Relaxed surfaces of ZnSbInTe (P3m1)

Miller indices refer to the conventional cell with roughly a = 4.5 Å, c = 7.5 Å. A slab's termination, or an adsorbate's site, needn't be the most stable one. Unless it was free, the lattice is the bulk crystal's, which may come from another functional.

A (0001) slab (2 In, 2 Sb, 2 Te and 2 Zn atoms), relaxed in r2SCAN with the first 4 atoms held:
8
Lattice="4.466 0 0 -2.233 3.8677 0 0 0 26.2824" pbc="T T F"
In 0 2.578 10.315
Te 0 0 11.665
Zn 0 0 14.618
Sb 0 2.578 15
Zn 0 0 7.484
Sb 0 2.578 7.512
In 0 2.578 17.788
Te 0 0 19.093
